Relaxed structures: Pmmn Cu3Al(100) on R-3m B6O(10-11)

2 cells of Cu3Al(100) on 2 of B6O(10-11), with [010] along [1-10-1]; the film is strained by +4.1% and −1.6% in the plane and −0.7% along its normal. The learned potential PET-MAD placed the film on the substrate, for up to three pairs of terminations. DFT then relaxed up to 6 Å on each side of the interface, with the rest of the substrate held and the rest of the film rigid, and the same atoms of each slab alone.

The interface (12 Al, 96 B, 36 Cu and 16 O atoms), relaxed in r2SCAN+rVV10:
160
Lattice="5.1304 0 0 -0.496 9.1546 0 0 0 43.2" pbc="T T F"
O 0.652 0.4 7.459
O 2.97 4.977 7.459
B 3.692 2.268 7.764
B -0.07 3.11 7.771
B 0.879 6.845 7.764
B 2.247 7.687 7.771
B 0.027 1.421 8.178
B 3.598 3.957 8.177
B 2.344 5.998 8.178
B 0.784 8.534 8.177
B 3.585 1.151 9.074
B 0.987 2.707 9.063
B 2.647 2.679 9.075
B 0.047 4.234 9.063
B 0.772 5.728 9.074
B -0.166 7.256 9.075
B 3.304 7.284 9.063
B 2.364 8.812 9.063
B -0.023 1.477 9.948
B 3.625 3.888 9.949
B 2.294 6.055 9.948
B 0.811 8.466 9.949
B 3.6 2.213 10.504
B -0.01 3.147 10.468
B 0.787 6.791 10.504
B 2.307 7.724 10.468
O 0.68 0.417 10.716
O 2.997 4.995 10.716
O 0.632 3.541 11.757
O 2.949 8.119 11.757
B 1.319 0.811 11.993
B 2.858 1.757 11.951
B 3.636 5.388 11.993
B 0.045 6.334 11.951
B 2.819 0.076 12.525
B 1.341 2.481 12.525
B 0.006 4.653 12.525
B 3.658 7.059 12.525
B 0.348 1.258 13.412
B 3.791 1.285 13.392
B 2.859 2.801 13.392
B 3.597 4.319 13.412
B 2.665 5.836 13.412
B 0.977 5.862 13.392
B 0.045 7.379 13.392
B 0.784 8.897 13.412
B 2.798 0.062 14.279
B 1.319 2.468 14.279
B -0.016 4.64 14.279
B 3.636 7.045 14.279
B 2.819 1.733 14.811
B 0.006 6.31 14.811
B 1.28 0.787 14.853
B 3.597 5.364 14.853
O 0.693 3.579 15.047
O 3.011 8.157 15.047
O 3.445 2.117 16.107
O 0.632 6.695 16.107
B 0.541 0.333 16.301
B 1.319 3.964 16.343
B 2.858 4.91 16.301
B 3.636 8.541 16.343
B 4.154 1.057 16.875
B 2.819 3.229 16.875
B 1.341 5.634 16.875
B 0.006 7.806 16.875
B 0.541 1.377 17.742
B 3.791 4.438 17.742
B 2.858 5.955 17.742
B 0.977 9.015 17.742
B 1.28 2.895 17.762
B 0.348 4.412 17.762
B 3.597 7.472 17.762
B 2.665 8.989 17.762
B 4.132 1.044 18.629
B 2.797 3.215 18.629
B 1.319 5.621 18.629
B -0.016 7.793 18.629
B 0.502 0.309 19.162
B 1.28 3.94 19.203
B 2.819 4.886 19.162
B 3.597 8.517 19.203
O 3.507 2.155 19.397
O 0.693 6.732 19.397
O 1.131 0.701 20.447
O 3.446 5.278 20.451
B 4.133 2.546 20.688
B 0.545 3.493 20.654
B 1.316 7.119 20.692
B 2.859 8.066 20.651
B 0.501 1.815 21.212
B 4.156 4.215 21.21
B 2.815 6.389 21.217
B 1.339 8.79 21.207
B 4.09 1.48 22.102
B 1.478 3.027 22.102
B 3.158 2.988 22.105
B 0.551 4.539 22.103
B 1.274 6.058 22.119
B 0.341 7.564 22.109
B 3.791 7.603 22.1
B 2.864 9.119 22.088
B 4.142 4.214 22.938
B 1.308 8.807 22.938
B 0.508 1.791 22.954
B 2.811 6.381 22.96
B 4.121 2.536 23.538
B 2.821 8.075 23.534
O 1.158 0.716 23.643
B 0.517 3.486 23.551
B 1.299 7.133 23.552
O 3.486 5.294 23.663
Al 3.797 0.583 25.293
Cu 2.403 2.86 25.312
Cu 0.989 5.096 25.339
Cu -0.313 7.415 25.335
Cu 4.943 2.894 25.5
Al 3.543 5.165 25.49
Cu 2.17 7.455 25.487
Cu 1.213 0.591 25.61
Cu 3.542 8.237 27.434
Cu -0.016 1.401 27.51
Cu 2.601 1.407 27.457
Al 1.199 3.66 27.461
Cu 3.744 3.668 27.522
Cu -0.223 5.963 27.458
Cu 2.324 5.985 27.477
Al 0.955 8.266 27.547
Al 3.807 0.566 29.538
Cu 2.417 2.84 29.545
Cu 1.005 5.164 29.537
Cu -0.38 7.438 29.544
Cu 1.25 0.601 29.566
Cu -0.134 2.867 29.561
Al 3.572 5.156 29.555
Cu 2.189 7.419 29.558
Cu 0.029 1.383 31.619
Cu 2.6 1.4 31.621
Al 1.209 3.67 31.622
Cu 3.772 3.669 31.621
Cu -0.219 5.961 31.619
Cu 2.352 5.977 31.621
Al 0.961 8.247 31.622
Cu 3.524 8.246 31.621
Cu 1.274 0.577 33.667
Al 3.836 0.58 33.682
Cu -0.111 2.877 33.672
Cu 2.439 2.854 33.675
Cu 1.026 5.154 33.667
Al 3.588 5.157 33.682
Cu 2.191 7.431 33.675
Cu -0.359 7.455 33.672
Cu 0.061 1.391 35.717
Cu 2.622 1.4 35.73
Cu 3.787 3.681 35.725
Cu -0.187 5.968 35.717
Cu 2.374 5.977 35.73
Cu 3.539 8.258 35.725
Al 1.225 3.688 35.811
Al 0.977 8.266 35.811

The strained slab of Pmmn Cu3Al(100) alone (12 Al and 36 Cu atoms), relaxed in r2SCAN+rVV10:
48
Lattice="5.1304 0 0 -0.496 9.1546 0 0 0 24" pbc="T T F"
Al 3.781 0.597 6.776
Cu 2.376 2.892 6.847
Al 3.533 5.174 6.776
Cu 2.13 7.469 6.847
Cu 1.22 0.611 6.864
Cu 4.938 2.904 6.871
Cu 0.971 5.189 6.864
Cu 4.691 7.481 6.871
Cu 0.006 1.423 8.903
Cu 2.592 1.438 8.902
Al 1.183 3.711 8.9
Cu 3.74 3.718 8.927
Cu -0.242 6.001 8.904
Cu 2.344 6.014 8.902
Al 0.936 8.288 8.899
Cu 3.493 8.294 8.927
Cu 1.249 0.637 10.96
Al 3.813 0.623 10.965
Cu -0.14 2.913 10.966
Cu 2.415 2.896 10.967
Cu 1.002 5.214 10.96
Al 3.565 5.2 10.965
Cu -0.388 7.49 10.966
Cu 2.168 7.473 10.967
Cu 0.009 1.424 13.027
Cu 2.58 1.44 13.029
Al 1.189 3.71 13.03
Cu 3.752 3.709 13.03
Cu -0.239 6.001 13.027
Cu 2.332 6.018 13.029
Al 0.941 8.288 13.03
Cu 3.504 8.287 13.03
Cu 1.254 0.617 15.075
Al 3.816 0.62 15.09
Cu -0.131 2.918 15.08
Cu 2.419 2.894 15.084
Cu 1.006 5.194 15.075
Al 3.568 5.198 15.09
Cu -0.379 7.495 15.08
Cu 2.171 7.471 15.084
Cu 0.041 1.431 17.125
Cu 2.602 1.44 17.138
Cu 3.767 3.721 17.133
Cu -0.207 6.008 17.125
Cu 2.354 6.017 17.138
Cu 3.519 8.299 17.133
Al 1.205 3.729 17.219
Al 0.957 8.306 17.219
